Relaxed structures from a DFT study of these cases:
- Al on In's site with added H near the interface of amorphous Al2O3 on amorphous In3GaZn2O8
- Al on In's site near the interface of amorphous Al2O3 on amorphous In3GaZn2O8

They can include metastable forms and reference structures, such as a clean host or a free molecule. Learned potentials proposed many of the starting structures, and made any amorphous part.

A periodic cell (Al53Ga10In29O158Zn20, charge +2), relaxed in r2SCAN:
270
Lattice="11 0 0 0 11 0 0 0 26.1985" pbc="T T T"
O 0.348 10.126 0.21
In 8.292 3.506 0.316
O 7.517 9.454 0.261
In 2.543 3.784 0.607
O 5.571 7.117 0.616
Zn 6.87 0.206 0.823
Zn 3.552 0.404 0.782
O 9.257 5.182 0.997
Ga 5.735 5.235 1.058
In 3.501 7.475 1.107
In 9.393 9.162 1.085
O 5.967 3.2 1.165
O 1.354 7.783 1.187
O 3.856 5.228 1.44
In 0.106 6.087 1.419
Zn 0.051 2.536 1.566
O 9.19 2.272 1.709
O 3.288 9.724 1.736
O 3.302 2.101 1.933
Zn 1.351 9.752 1.945
O 1.049 4.044 2.296
O 9.44 7.529 2.418
O 5.831 0.158 2.474
O 0.878 0.876 2.516
O 8.837 10.578 2.556
Zn 8.46 5.761 2.667
In 5.323 2.178 2.824
O 6.533 5.629 2.789
O 3.964 7.312 3.18
Ga 10.339 0.2 3.402
Zn 4.093 5.23 3.425
Ga 2.321 1.614 3.469
Zn 8.862 2.818 3.497
O 0.586 6.584 3.646
O 0.225 9.526 3.618
In 4.302 9.536 3.558
O 7.168 2.053 3.955
O 9.439 4.574 4.03
Ga 10.201 7.8 4.108
In 7.272 10.757 4.117
O 6.163 8.981 4.219
O 3.517 0.438 4.297
O 4.7 3.584 4.269
In 0.655 4.504 4.33
Zn 2.336 7.192 4.294
In 6.403 6.938 4.536
O 10.076 1.576 4.556
O 1.782 2.639 4.916
O 2.658 5.357 4.874
O 8.537 7.19 5.024
O 2.933 8.817 5.216
Zn 1.166 9.597 5.345
In 6.338 2.97 5.642
O 8.806 10.227 5.585
O 6.85 5.077 5.822
O 6.296 0.548 5.917
O 10.851 8.187 5.905
Zn 4.284 0.58 6.049
In 8.971 5.093 6.05
In 3.198 3.907 6.17
O 5.104 7.027 6.202
O 0.111 4.904 6.337
In 9.257 1.092 6.397
Zn 1.2 1.668 6.551
O 4.575 2.425 6.685
O 8.146 2.97 6.774
In 8.881 8.464 6.805
O 1.204 10.736 6.872
Zn 0.416 6.646 7.035
In 3.873 8.348 7.092
Zn 5.81 5.689 7.367
O 10.613 2.069 7.562
O 9.368 6.515 7.659
O 4.368 10.37 7.688
O 2.188 2.878 7.769
O 1.817 7.825 7.874
In 6.496 10.831 7.854
O 7.201 8.868 7.992
O 4.271 4.758 8.191
Ga 1.014 9.537 8.222
O 8.472 0.467 8.331
In 4.098 2.638 8.747
In 8.069 2.527 8.825
O 10.288 9.22 8.872
O 6.083 1.712 8.958
In 0.468 3.12 9.101
Zn 8.668 5.658 9.232
O 6.636 5.908 9.161
O 4.368 8.02 9.227
O 9.409 3.91 9.674
Zn 2.4 7.574 9.815
In 6.633 8.028 9.791
O 1.941 9.746 9.838
In 4.077 10.121 9.909
In 9.447 0 10.122
O 3.432 1.15 10.111
In 4.821 5.383 10.19
O 10.931 1.416 10.356
O 1.96 3.791 10.399
Ga 10.323 8.073 10.393
O 8.692 7.221 10.454
Zn 1.585 0.517 10.649
O 0.714 6.926 10.63
O 6.088 9.944 10.663
O 8.073 1.573 10.85
O 4.769 3.379 10.754
Zn 6.076 1.78 10.959
O 3.355 6.487 11.285
O 10.038 9.559 11.546
Ga 3.123 2.731 11.583
O 6.226 6.758 11.587
In 9.295 2.87 11.873
In 1.492 5.306 11.87
Zn 8.217 6.284 12.12
O 3.784 9.338 12.125
O 2.159 1.282 12.356
O 10.872 4.011 12.376
O 7.973 4.464 12.513
Al 4.005 7.578 12.509
O 5.335 1.252 12.643
Zn 5.594 10.322 12.601
O 2.948 4.07 12.848
O 5.732 7.355 12.844
O 10.044 1.37 13.283
O 8.605 7.746 13.336
Ga 9.924 9.075 13.33
Ga 0.858 1.456 13.609
O 0.604 8.411 13.741
In 2.41 9.553 13.715
O 0.896 5.684 13.972
O 3.257 7.512 14.04
Al 10.952 4.236 14.113
Ga 5.871 2.11 14.152
O 5.695 3.94 14.216
Al 7.548 4.226 14.225
O 7.699 2.405 14.391
Zn 3.839 4.496 14.393
O 6.226 10.124 14.464
In 7.034 8.175 14.583
O 1.276 10.989 14.638
O 0.91 2.904 14.728
O 9.399 4.532 14.895
Al 0.742 7.099 14.933
O 9.417 9.962 14.859
In 9.133 1.082 15.204
O 7.272 5.763 15.289
O 3.018 9.373 15.742
O 5.199 1.465 15.798
O 10.152 7.238 15.787
O 3.993 5.735 15.919
Al 3.558 7.603 15.9
Al 8.968 5.918 15.954
O 5.536 7.614 15.955
Al 6.076 10.908 16.091
O 1.856 6.843 16.246
O 2.986 3.482 16.276
Al 9.714 8.939 16.309
Al 1.776 10.503 16.342
Al 5.728 5.787 16.385
Al 1.194 2.626 16.493
O 8.021 8.416 16.587
O 7.713 0.349 16.673
O 10.356 2.044 16.668
Al 2.329 5.148 16.718
O 2.012 1.132 16.91
Al 4.514 2.767 16.906
O 0.24 9.677 16.967
O 5.729 4.093 17.147
O 0.61 4.28 17.055
O 5.454 9.801 17.322
Al 9.737 3.501 17.475
O 8.837 5.066 17.478
Al 6.489 8.233 17.487
O 7.998 2.792 17.834
O 6.578 6.346 17.945
O 3.804 7.738 17.862
Al 7.226 4.37 18.111
O 2.543 10.226 18.218
Al 7.841 1.116 18.289
Al 4.062 9.396 18.343
O 4.19 1.958 18.416
O 2.518 5.277 18.464
Al 2.497 1.11 18.736
Al 0.785 9.58 18.712
O 1.379 2.551 18.846
Al 2.678 6.941 18.965
Al 1.094 4.346 19.13
O 6.428 0.521 19.174
O 10.123 3.445 19.247
O 1.284 7.958 19.182
O 6.782 8.51 19.229
O 9.28 0.813 19.312
O 10.11 9.052 19.308
O 10.987 5.702 19.488
O 0.747 0.18 19.585
Al 10.834 1.81 19.57
Al 7.171 6.773 19.677
Al 5.038 1.492 19.947
O 7.463 4.7 19.86
Al 10.623 7.4 19.941
Al 9.386 5.005 20.036
O 8.876 6.774 20.045
O 4.498 9.347 20.132
Al 6.345 9.953 20.312
Al 9.435 10.323 20.284
O 3.326 0.853 20.398
O 3.409 6.767 20.551
O 5.86 2.81 20.93
O 1.819 4.295 20.905
O 5.893 6.367 20.854
O 7.932 10.183 21.097
O 0.384 1.891 21.303
Al 6.069 4.619 21.305
Al 4.795 7.745 21.297
O 5.523 0.334 21.411
Al 0.902 0.178 21.497
Al 3.748 10.446 21.509
Al 2.922 5.483 21.646
O 2.025 9.813 21.559
O 9.746 4.652 21.739
O 0.116 7.399 21.651
O 10.361 10.393 21.766
O 6.146 8.748 21.956
Al 1.355 3.074 22.097
O 4.335 4.549 22.198
Al 6.408 1.674 22.264
Al 1.67 8.146 22.408
Al 0.13 5.748 22.58
O 3.609 8.298 22.575
O 8.099 2.144 22.683
Al 7.536 9.495 22.673
O 7.129 4.773 22.808
O 1.909 6.319 22.809
Al 8.686 3.869 22.915
O 2.75 2.375 22.98
O 0.681 4.063 23.324
O 3.929 10.886 23.333
O 0.967 0.408 23.46
Al 4.106 3.378 23.512
O 8.968 8.851 23.499
Al 10.431 9.978 23.466
O 7.006 10.987 23.635
O 5.548 2.35 23.683
Al 2.604 0.855 23.9
O 0.726 8.792 23.883
O 10.1 5.929 24.005
O 5.001 6.421 24.043
Al 8.339 1.239 24.24
Al 6.535 5.714 24.22
Al 4.111 7.873 24.202
Al 5.353 10.753 24.386
Al 9.281 7.359 24.49
O 9.771 0.281 24.592
O 9.264 3.468 24.557
O 7.563 7.052 24.84
O 5.361 9.047 24.822
Al 10.957 4.085 24.913
O 3.987 3.395 25.291
Al 0.457 0.705 25.369
O 2.802 8.044 25.356
O 2.284 0.745 25.586
Al 5.658 2.59 25.602
O 6.554 4.556 25.561
Al 1.01 8.44 25.648
O 7.414 1.752 25.664
O 5.144 0.749 25.848
O 0.349 2.456 25.811
Al 6.54 8.161 25.816
O 10.245 7.826 25.884
O 1.03 5.034 25.986

A periodic cell (Al53Ga10In29O158Zn20, charge +1, net moment 1 μB), relaxed in r2SCAN:
270
Lattice="11 0 0 0 11 0 0 0 26.1985" pbc="T T T"
O 7.523 9.473 0.248
O 0.326 10.067 0.207
In 8.235 3.523 0.395
In 2.56 3.776 0.644
O 5.544 7.155 0.623
Zn 6.914 0.239 0.804
Zn 3.582 0.376 0.784
O 9.221 5.19 1.012
Ga 5.729 5.271 1.056
In 3.474 7.477 1.109
In 9.389 9.12 1.064
O 5.97 3.211 1.161
O 1.321 7.74 1.159
O 3.853 5.237 1.437
In 0.09 6.041 1.423
Zn 0.06 2.473 1.612
O 9.195 2.263 1.712
O 3.28 9.699 1.738
O 3.299 2.079 1.924
Zn 1.346 9.718 1.947
O 1.044 4.018 2.289
O 5.847 0.159 2.437
O 9.454 7.512 2.406
O 0.886 0.829 2.528
O 8.852 10.554 2.538
Zn 8.459 5.761 2.707
In 5.328 2.166 2.82
O 6.526 5.639 2.778
O 3.942 7.303 3.176
Ga 10.338 0.149 3.43
Zn 4.121 5.239 3.437
Ga 2.331 1.585 3.474
Zn 8.879 2.795 3.517
O 0.589 6.553 3.632
O 0.238 9.487 3.618
In 4.296 9.508 3.568
O 7.175 2.042 3.943
O 9.45 4.559 4.033
Ga 10.213 7.776 4.106
In 7.276 10.747 4.102
O 6.174 8.966 4.184
O 3.55 0.427 4.283
O 4.716 3.58 4.25
In 0.668 4.482 4.339
Zn 2.329 7.175 4.315
O 10.095 1.556 4.55
In 6.419 6.933 4.555
O 1.798 2.624 4.911
O 2.664 5.34 4.867
O 8.552 7.174 5.01
O 2.936 8.805 5.218
Zn 1.166 9.574 5.361
In 6.345 2.962 5.635
O 8.837 10.215 5.553
O 6.858 5.075 5.814
O 6.306 0.529 5.905
O 10.865 8.156 5.9
Zn 4.292 0.571 6.052
In 8.982 5.065 6.065
In 3.207 3.919 6.193
O 5.099 7.018 6.199
O 0.126 4.888 6.343
In 9.27 1.078 6.4
Zn 1.219 1.656 6.555
O 4.582 2.42 6.673
O 8.16 2.964 6.756
In 8.897 8.458 6.803
O 1.201 10.724 6.875
Zn 0.42 6.629 7.06
In 3.873 8.339 7.107
Zn 5.824 5.687 7.368
O 10.629 2.065 7.551
O 9.377 6.504 7.657
O 4.362 10.366 7.686
O 2.199 2.869 7.772
O 1.819 7.817 7.886
In 6.497 10.823 7.853
O 7.206 8.858 7.978
O 4.275 4.752 8.178
Ga 1.019 9.532 8.235
O 8.472 0.475 8.325
In 4.108 2.628 8.746
In 8.052 2.539 8.819
O 10.288 9.211 8.871
O 6.074 1.696 8.959
In 0.471 3.124 9.095
Zn 8.666 5.653 9.232
O 6.639 5.913 9.163
O 4.374 8.017 9.242
O 9.419 3.905 9.678
Zn 2.407 7.577 9.832
In 6.643 8.034 9.796
O 1.946 9.745 9.85
In 4.085 10.129 9.914
O 3.421 1.157 10.12
In 9.43 10.997 10.129
In 4.822 5.386 10.185
O 10.916 1.426 10.367
O 1.964 3.784 10.405
Ga 10.331 8.069 10.395
O 8.7 7.214 10.46
Zn 1.569 0.517 10.649
O 0.724 6.924 10.646
O 6.098 9.945 10.677
O 4.776 3.381 10.755
O 8.067 1.579 10.855
Zn 6.085 1.801 10.969
O 3.362 6.482 11.304
Ga 3.127 2.717 11.578
O 6.236 6.755 11.607
O 10.055 9.554 11.554
In 9.32 2.877 11.841
In 1.502 5.3 11.874
Zn 8.224 6.275 12.118
O 3.798 9.337 12.139
O 2.16 1.266 12.362
O 10.875 4.026 12.393
O 7.999 4.459 12.538
Al 4.016 7.577 12.52
Zn 5.607 10.335 12.598
O 5.33 1.263 12.655
O 2.949 4.05 12.854
O 5.736 7.332 12.874
O 10.044 1.381 13.285
Ga 9.933 9.065 13.331
O 8.621 7.73 13.354
Ga 0.858 1.456 13.607
In 2.414 9.564 13.71
O 0.613 8.413 13.76
O 0.914 5.678 14
O 3.26 7.516 14.049
Al 10.958 4.238 14.128
Ga 5.872 2.117 14.16
O 5.704 3.949 14.231
Al 7.562 4.222 14.241
O 7.696 2.406 14.426
Zn 3.847 4.506 14.383
O 6.235 10.131 14.469
In 7.039 8.184 14.576
O 1.274 10.993 14.645
O 0.919 2.901 14.729
O 9.414 4.522 14.942
Al 0.754 7.101 14.946
O 9.42 9.958 14.858
In 9.142 1.079 15.198
O 7.283 5.761 15.303
O 3.025 9.382 15.747
O 5.203 1.47 15.809
O 10.165 7.242 15.804
O 3.996 5.738 15.918
Al 3.564 7.61 15.9
Al 8.973 5.931 15.97
O 5.541 7.618 15.952
Al 6.084 10.914 16.093
O 2.992 3.485 16.282
O 1.866 6.854 16.264
Al 9.721 8.944 16.311
Al 1.782 10.511 16.34
Al 5.731 5.791 16.38
Al 1.206 2.629 16.489
O 8.029 8.411 16.59
O 7.723 0.347 16.673
O 10.367 2.041 16.666
Al 2.338 5.152 16.717
O 2.026 1.139 16.912
Al 4.518 2.773 16.911
O 0.618 4.284 17.045
O 0.246 9.687 16.966
O 5.728 4.101 17.152
O 5.459 9.805 17.321
Al 9.743 3.511 17.442
O 8.845 5.084 17.501
Al 6.492 8.235 17.484
O 8.003 2.806 17.814
O 6.574 6.353 17.944
O 3.811 7.741 17.867
Al 7.225 4.379 18.109
O 2.549 10.238 18.224
Al 7.845 1.131 18.278
Al 4.064 9.402 18.337
O 4.198 1.977 18.428
O 2.522 5.279 18.466
Al 2.51 1.126 18.737
Al 0.79 9.592 18.708
O 1.39 2.561 18.847
Al 2.674 6.946 18.963
Al 1.087 4.354 19.118
O 6.429 0.542 19.158
O 10.137 3.454 19.212
O 1.286 7.972 19.178
O 6.774 8.518 19.228
O 9.282 0.828 19.302
O 10.107 9.064 19.292
O 10.988 5.723 19.445
O 0.744 0.19 19.58
Al 10.837 1.821 19.558
Al 7.162 6.78 19.677
O 7.456 4.713 19.854
Al 10.617 7.41 19.92
Al 5.052 1.52 19.963
Al 9.386 5.013 19.979
O 8.873 6.783 20.024
O 4.492 9.36 20.128
Al 6.338 9.973 20.296
Al 9.433 10.336 20.269
O 3.32 0.88 20.405
O 3.389 6.778 20.561
O 1.793 4.314 20.918
O 5.883 6.379 20.856
O 5.872 2.823 20.957
O 7.927 10.2 21.075
O 0.381 1.896 21.295
Al 6.081 4.626 21.32
Al 4.786 7.759 21.3
O 5.528 0.357 21.391
Al 0.903 0.184 21.489
O 2.029 9.82 21.547
Al 3.751 10.473 21.492
O 0.103 7.412 21.631
O 9.792 4.63 21.654
Al 2.901 5.497 21.661
O 10.357 10.403 21.752
O 6.13 8.776 21.958
Al 1.325 3.089 22.101
O 4.321 4.567 22.207
Al 6.461 1.671 22.303
Al 1.653 8.153 22.395
Al 0.073 5.751 22.549
O 3.585 8.288 22.578
O 8.124 2.273 22.689
Al 7.508 9.566 22.667
O 7.135 4.844 22.821
O 1.852 6.311 22.821
O 2.721 2.403 23.006
Al 8.758 4.059 22.973
O 0.61 4.051 23.343
O 3.936 10.908 23.305
O 0.973 0.41 23.444
Al 4.099 3.391 23.515
O 8.928 8.891 23.489
Al 10.396 9.991 23.45
O 6.986 0.078 23.575
O 5.544 2.379 23.687
O 9.797 5.878 23.804
Al 2.607 0.854 23.89
O 0.696 8.799 23.863
O 4.956 6.436 24.063
Al 6.5 5.754 24.228
Al 4.095 7.905 24.208
Al 8.491 1.485 24.267
Al 9.202 7.369 24.436
Al 5.366 10.799 24.361
O 9.786 0.313 24.584
O 9.295 3.349 24.597
O 7.504 7.101 24.847
O 5.341 9.09 24.817
Al 0.021 3.866 24.968
O 3.974 3.398 25.298
O 2.776 8.047 25.349
Al 0.487 0.614 25.373
O 2.308 0.633 25.57
Al 5.652 2.596 25.596
O 6.548 4.593 25.565
Al 0.982 8.404 25.625
O 7.42 1.784 25.664
O 5.148 0.769 25.837
O 10.225 7.765 25.812
Al 6.506 8.207 25.827
O 0.41 2.341 25.855
O 0.985 4.96 25.973

A periodic cell (Al53Ga10In29O158Zn20, charge -1, net moment 1 μB), relaxed in r2SCAN:
270
Lattice="11 0 0 0 11 0 0 0 26.1985" pbc="T T T"
O 7.549 9.487 0.225
O 0.341 10.075 0.192
In 8.232 3.536 0.403
In 2.559 3.756 0.643
O 5.544 7.174 0.609
Zn 6.965 0.249 0.831
Zn 3.599 0.351 0.771
O 9.217 5.202 1.005
Ga 5.729 5.283 1.047
O 5.973 3.194 1.138
In 3.466 7.471 1.104
O 1.309 7.738 1.147
In 9.398 9.114 1.08
O 3.852 5.233 1.411
In 0.09 6.027 1.421
Zn 0.045 2.43 1.624
O 9.175 2.259 1.713
O 3.262 9.687 1.734
O 3.276 2.045 1.905
Zn 1.326 9.727 1.964
O 1.028 3.997 2.262
O 5.846 0.124 2.421
O 9.429 7.505 2.408
O 0.851 0.805 2.569
O 8.833 10.542 2.557
Zn 8.448 5.744 2.72
In 5.323 2.131 2.791
O 6.516 5.641 2.753
O 3.918 7.277 3.165
Zn 4.118 5.204 3.428
Ga 10.302 0.113 3.511
Ga 2.329 1.561 3.483
Zn 8.855 2.743 3.542
O 0.548 6.519 3.609
O 0.214 9.452 3.626
In 4.263 9.473 3.581
O 7.147 1.983 3.948
O 9.42 4.521 4.024
Ga 10.173 7.741 4.125
O 4.703 3.536 4.19
O 6.134 8.941 4.224
In 7.244 10.721 4.167
O 3.553 0.401 4.278
In 0.626 4.444 4.323
Zn 2.288 7.133 4.289
O 10.021 1.518 4.617
In 6.393 6.896 4.591
O 2.634 5.3 4.818
O 1.752 2.594 4.899
O 8.522 7.142 5.017
O 2.901 8.741 5.21
Zn 1.137 9.518 5.38
In 6.29 2.912 5.631
O 8.821 10.189 5.588
O 6.826 5.021 5.724
O 10.827 8.106 5.905
O 6.323 0.531 6.007
Zn 4.293 0.545 6.063
In 8.938 5.01 6.081
In 3.096 3.943 6.239
O 0.092 4.863 6.321
O 5.088 6.912 6.252
In 9.134 1.071 6.498
Zn 1.156 1.609 6.543
O 4.489 2.428 6.633
O 8.101 2.979 6.78
In 8.852 8.428 6.853
O 1.135 10.672 6.877
Zn 0.361 6.583 7.101
In 3.821 8.249 7.104
Zn 5.817 5.51 7.366
O 10.592 2.014 7.537
O 4.283 10.303 7.608
O 9.331 6.447 7.681
O 2.09 2.866 7.764
O 1.737 7.77 7.917
O 7.113 8.764 7.967
In 6.409 10.787 8.022
O 4.112 4.763 8.133
Ga 0.864 9.47 8.22
O 8.326 0.585 8.421
In 3.979 2.59 8.722
O 10.109 9.156 8.801
In 7.741 2.813 8.882
O 5.915 1.724 8.97
O 6.755 4.9 8.998
In 0.342 3.093 9.105
O 4.326 7.98 9.178
Zn 8.595 5.624 9.277
O 9.406 3.89 9.741
In 6.461 8.093 9.839
O 1.749 9.692 9.838
In 3.889 10.105 9.804
Zn 2.229 7.583 9.916
O 3.225 1.086 9.966
In 4.668 5.325 10.124
In 9.233 0.111 10.218
O 6.008 10.127 10.284
O 10.806 1.418 10.412
O 1.783 3.858 10.409
Ga 10.068 8.058 10.354
O 8.398 7.209 10.454
Zn 1.451 0.494 10.623
O 4.564 3.323 10.746
O 0.464 6.935 10.659
O 7.917 1.725 10.926
Zn 5.917 1.807 10.976
O 3.196 6.522 11.263
O 5.79 6.632 11.32
O 9.83 9.526 11.542
Ga 2.917 2.823 11.563
In 9.237 2.978 11.892
In 1.396 5.405 11.924
O 3.686 9.28 11.864
Zn 7.708 6.424 12.197
O 2.09 1.323 12.285
Al 4.437 7.576 12.315
Zn 5.543 10.278 12.415
O 10.807 4.054 12.513
O 5.292 1.125 12.647
O 7.909 4.561 12.669
O 2.835 4.12 12.857
O 5.951 8.501 12.866
O 10.042 1.397 13.322
Ga 9.914 8.949 13.311
O 8.601 7.63 13.497
Ga 0.863 1.4 13.611
In 2.484 9.361 13.57
O 0.615 8.321 13.735
O 3.573 7.472 13.874
O 0.917 5.64 14.101
Ga 5.937 1.753 14.238
O 5.575 3.65 14.232
Al 7.301 4.109 14.247
Al 0.006 4.173 14.244
Zn 3.824 4.386 14.372
O 7.709 2.368 14.459
O 1.383 10.882 14.508
In 7.073 8.625 14.583
O 6.463 10.639 14.689
O 0.991 2.819 14.77
O 9.442 9.923 14.831
Al 0.722 7.076 14.999
In 9.18 1.071 15.235
O 9.604 4.382 15.316
O 7.273 5.55 15.378
O 3.108 9.326 15.641
Al 3.695 7.592 15.735
O 4.074 5.735 15.861
O 10.171 7.232 15.875
O 5.646 7.651 15.931
O 5.289 1.529 16.021
Al 8.952 5.92 15.987
O 1.973 6.897 16.192
Al 1.874 10.475 16.21
O 3.04 3.506 16.294
Al 9.755 8.956 16.315
Al 6.227 0.064 16.377
Al 5.768 5.834 16.412
Al 1.282 2.611 16.548
O 8.061 8.483 16.611
O 10.445 2.025 16.738
Al 2.41 5.19 16.674
O 7.919 0.365 16.849
O 2.112 1.089 16.841
O 0.323 9.685 16.895
Al 4.563 2.851 16.967
O 0.71 4.328 17.025
Al 9.809 3.634 17.245
O 5.726 4.179 17.26
O 5.52 9.818 17.389
Al 6.538 8.249 17.491
O 8.894 5.208 17.617
O 8.059 2.9 17.768
O 3.903 7.722 17.865
O 6.622 6.41 17.965
Al 7.273 4.448 18.12
O 2.622 10.223 18.187
Al 4.11 9.373 18.336
Al 7.949 1.266 18.357
O 2.577 5.307 18.433
O 4.204 2.031 18.468
Al 0.855 9.62 18.633
Al 2.558 1.103 18.688
O 1.462 2.573 18.727
Al 2.725 6.966 18.931
Al 1.108 4.383 19.027
O 6.479 0.634 19.145
O 10.232 3.518 19.107
O 1.339 8.008 19.141
O 6.829 8.554 19.246
O 10.157 9.116 19.239
O 9.339 0.915 19.385
O 0.061 5.781 19.422
O 0.813 0.222 19.498
Al 10.899 1.874 19.456
Al 7.213 6.823 19.693
O 7.486 4.749 19.872
Al 9.444 5.053 19.875
Al 10.666 7.458 19.884
Al 5.07 1.565 19.968
O 8.927 6.828 20.014
O 4.533 9.377 20.132
Al 9.473 10.367 20.245
Al 6.376 10.015 20.275
O 3.333 0.888 20.402
O 3.421 6.806 20.546
O 1.831 4.321 20.869
O 5.923 6.416 20.865
O 5.902 2.853 20.967
O 7.966 10.233 21.059
O 0.45 1.921 21.21
Al 6.127 4.658 21.307
Al 4.817 7.787 21.296
Al 0.962 0.211 21.409
O 5.562 0.386 21.368
O 2.067 9.832 21.522
Al 3.785 10.492 21.475
O 9.824 4.657 21.582
Al 2.925 5.509 21.619
O 0.135 7.46 21.602
O 10.421 10.423 21.705
O 6.158 8.809 21.967
Al 1.352 3.112 22.058
O 4.346 4.595 22.192
Al 6.497 1.694 22.304
Al 1.683 8.171 22.374
Al 0.083 5.776 22.484
O 3.607 8.293 22.579
O 8.158 2.308 22.677
Al 7.54 9.602 22.651
O 7.166 4.872 22.819
O 1.861 6.312 22.78
Al 8.811 4.123 22.944
O 2.742 2.434 22.989
O 0.602 4.051 23.306
O 3.965 10.931 23.283
O 1 0.435 23.404
Al 10.448 10.03 23.407
Al 4.122 3.42 23.503
O 8.968 8.929 23.456
O 6.996 0.101 23.551
O 5.566 2.404 23.678
O 9.782 5.909 23.726
O 0.727 8.821 23.846
Al 2.63 0.877 23.861
O 4.972 6.439 24.067
Al 6.523 5.771 24.226
Al 4.109 7.908 24.21
Al 8.545 1.549 24.26
Al 5.388 10.806 24.349
Al 9.216 7.4 24.399
O 9.82 0.346 24.549
O 9.32 3.379 24.585
O 7.519 7.133 24.823
O 5.347 9.102 24.813
Al 0.054 3.851 24.95
O 3.983 3.399 25.286
O 2.78 8.043 25.34
Al 0.515 0.613 25.357
O 2.333 0.629 25.539
O 7.445 1.796 25.644
Al 5.66 2.586 25.586
O 6.566 4.621 25.57
Al 0.985 8.414 25.616
O 5.165 0.771 25.823
O 10.23 7.778 25.784
Al 6.518 8.223 25.822
O 0.429 2.334 25.853
O 0.995 4.958 25.951
